Relaxed surfaces of Mo2C (Pbcn)

Miller indices refer to the conventional cell with roughly a = 4.7 Å, b = 6.0 Å, c = 5.2 Å. A slab's termination, or an adsorbate's site, needn't be the most stable one. Unless it was free, the lattice is the bulk crystal's, which may come from another functional.

A (111) slab (16 C and 32 Mo atoms), relaxed in LDA:
48
Lattice="6.9594 0 0 3.1465 6.9085 0 0 0 26.3092" pbc="T T F"
Mo 3.552 4.296 7.52
C 7.548 1.852 8.121
Mo 7.728 3.937 8.073
C 9.09 5.541 8.099
Mo 5.529 2.009 8.297
Mo 2.601 1.786 8.619
C 5.691 6.665 8.879
Mo 3.624 6.825 8.893
C 4.059 3.243 9.063
Mo 7.713 6.583 9.268
Mo 5.561 4.674 9.45
Mo 2.585 4.37 10.04
Mo 7.449 2.541 10.286
Mo 4.57 2.245 10.809
Mo 2.376 0.341 11.024
C 4.44 0.202 11.264
C 5.999 3.699 11.253
Mo 6.506 0.061 11.486
Mo 7.414 5.111 11.851
C 0.958 1.504 12.041
C 2.519 4.971 12.043
Mo 4.59 4.847 12.265
Mo 2.396 2.933 12.527
Mo 6.476 2.648 13.022
Mo 4.296 0.787 13.288
Mo 1.417 0.503 13.783
Mo 9.329 5.496 14.045
C 2.855 1.931 14.268
C 4.441 5.373 14.266
Mo 6.505 5.233 14.458
Mo 4.267 3.375 14.823
C 6.332 3.233 15.045
C 7.92 6.644 15.057
Mo 1.437 3.094 15.285
Mo 6.202 1.191 15.5
Mo 3.324 0.894 16.023
Mo 4.374 5.973 16.269
Mo 8.358 5.67 16.859
Mo 6.206 3.761 17.041
C 6.714 0.192 17.246
Mo 3.335 3.519 17.416
C 8.228 3.679 17.431
Mo 1.212 1.649 17.691
Mo 5.243 1.427 18.013
C 3.224 1.583 18.189
C 4.829 4.802 18.211
Mo 6.191 6.407 18.237
Mo 3.408 6.048 18.789

A (102) slab (20 C and 40 Mo atoms), relaxed in LDA with the first 24 atoms held:
60
Lattice="5.9774 0 0 0 10.6831 0 0 0 24.9478" pbc="T T F"
C 5.244 3.913 10.888
C 0.734 9.254 10.888
Mo 5.246 2.049 11.803
Mo 2.257 2.087 11.824
Mo 0.731 7.391 11.803
Mo 3.72 7.429 11.824
C 3.722 0.621 12.017
C 2.255 5.963 12.017
Mo 0.731 4.534 12.231
Mo 3.72 4.496 12.21
Mo 2.257 9.838 12.21
Mo 5.246 9.876 12.231
C 0.734 2.671 13.145
C 5.244 8.012 13.145
Mo 0.731 0.808 14.059
Mo 3.72 0.845 14.08
Mo 5.246 6.149 14.059
Mo 2.257 6.187 14.08
C 3.722 4.721 14.273
C 2.255 10.062 14.273
Mo 2.257 3.254 14.466
Mo 5.246 3.292 14.487
Mo 0.731 8.634 14.487
Mo 3.72 8.596 14.466
C 3.719 3.024 7.224
C 2.259 8.365 7.224
Mo 2.362 4.588 7.525
Mo 5.063 4.642 7.487
Mo 3.616 9.929 7.525
Mo 0.914 9.984 7.487
Mo 2.323 1.576 7.751
Mo 3.654 6.918 7.751
Mo 5.252 1.801 7.857
Mo 0.726 7.142 7.857
C 0.711 5.185 8.574
C 5.266 10.526 8.574
Mo 0.708 3.281 9.514
Mo 3.732 3.344 9.506
Mo 5.269 8.622 9.514
Mo 2.246 8.685 9.506
C 2.254 1.875 9.746
C 3.723 7.217 9.746
Mo 3.772 0.447 9.928
Mo 2.205 5.789 9.928
Mo 0.732 0.428 9.992
Mo 5.245 5.769 9.992
C 5.241 1.421 15.41
C 0.737 6.762 15.41
Mo 0.659 4.881 16.282
Mo 3.604 4.991 16.318
Mo 5.318 10.222 16.282
Mo 2.374 10.332 16.318
Mo 3.592 2.022 16.453
Mo 2.386 7.363 16.453
Mo 0.822 1.956 16.6
Mo 5.156 7.297 16.6
C 2.192 3.547 16.723
C 3.785 8.889 16.723
C 0.781 0.158 17.441
C 5.197 5.5 17.441

A (121) slab (20 C and 40 Mo atoms), relaxed in LDA:
60
Lattice="6.9594 0 0 -0.6664 9.1498 0 0 0 25.8736" pbc="T T F"
C 3.384 8.746 7.506
C 3.752 5.061 8.242
Mo 5.46 0.723 8.326
C 5.705 2.78 8.272
Mo 1.725 5.099 8.433
Mo -0.07 7.678 8.372
Mo 3.607 2.968 8.501
Mo 2.576 0.33 8.595
Mo 3.834 7.166 8.615
Mo 0.789 2.659 8.666
Mo 5.741 4.802 8.661
C 0.258 6.052 9.491
C 5.352 8.301 9.499
Mo 0.443 0.365 10.55
Mo 5.522 2.66 10.487
Mo 3.636 4.953 10.474
Mo 1.744 7.232 10.453
C 2.519 0.172 10.654
C 0.635 2.454 10.653
Mo 5.792 6.768 10.832
Mo 3.905 9.103 10.831
Mo 2.704 2.248 10.872
Mo 0.744 4.539 10.883
C 4.117 3.446 11.817
C 2.186 5.707 11.804
Mo 0.466 2.34 12.741
Mo 1.706 9.14 12.744
Mo 5.539 4.636 12.76
Mo 3.624 6.901 12.768
C 5.676 6.716 12.935
C 3.764 8.961 12.938
Mo 4.567 1.891 13.113
Mo 2.68 4.187 13.132
Mo 0.775 6.537 13.129
Mo 5.816 8.776 13.106
C 0.961 0.82 14.07
C 5.989 3.081 14.057
Mo 2.402 1.988 14.991
Mo 0.442 4.28 15.002
Mo 5.535 6.574 15.042
Mo 3.648 8.909 15.041
C 2.512 4.073 15.22
C 0.627 6.355 15.219
Mo 2.704 6.162 15.324
Mo 6.47 1.575 15.4
Mo 4.584 3.867 15.386
Mo 0.736 8.445 15.42
C 2.889 0.476 16.382
C 4.087 7.377 16.375
Mo 4.365 1.725 17.212
Mo 2.358 3.869 17.207
Mo 0.571 6.197 17.279
Mo 5.605 8.511 17.259
Mo 1.421 1.428 17.44
Mo 6.499 3.559 17.373
Mo 4.646 5.804 17.548
Mo 2.551 7.999 17.502
C 6.354 1.466 17.631
C 4.401 3.748 17.602
C 6.056 6.931 18.368

A (110) slab (12 C and 24 Mo atoms), relaxed in LDA:
36
Lattice="5.1513 0 0 0 7.5913 0 0 0 24.7273" pbc="T T F"
Mo 2.959 1.506 7.497
Mo 4.768 5.302 7.497
C 1.175 0.836 7.959
C 1.4 4.631 7.959
Mo 0.505 2.779 8.345
Mo 2.071 6.575 8.345
Mo 4.772 0.12 9.108
Mo 2.955 3.915 9.108
C 3.867 2.016 9.158
C 3.86 5.812 9.158
Mo 2.143 1.245 10.077
Mo 0.433 5.04 10.077
Mo 4.757 2.519 10.965
Mo 2.97 6.315 10.965
C 1.28 1.782 11.906
Mo 2.159 3.667 11.908
C 1.296 5.578 11.906
Mo 0.417 7.463 11.908
Mo 2.992 1.039 12.819
C 3.872 2.925 12.822
Mo 4.735 4.835 12.819
C 3.855 6.72 12.822
Mo 0.394 2.187 13.762
Mo 2.181 5.983 13.762
Mo 3.009 3.462 14.65
Mo 4.718 7.258 14.65
Mo 2.197 0.791 15.619
C 1.284 2.691 15.57
Mo 0.379 4.587 15.619
C 1.292 6.486 15.57
Mo 4.647 1.928 16.383
Mo 3.08 5.723 16.383
C 3.751 0.075 16.769
C 3.976 3.871 16.769
Mo 2.193 3.2 17.23
Mo 0.383 6.996 17.23
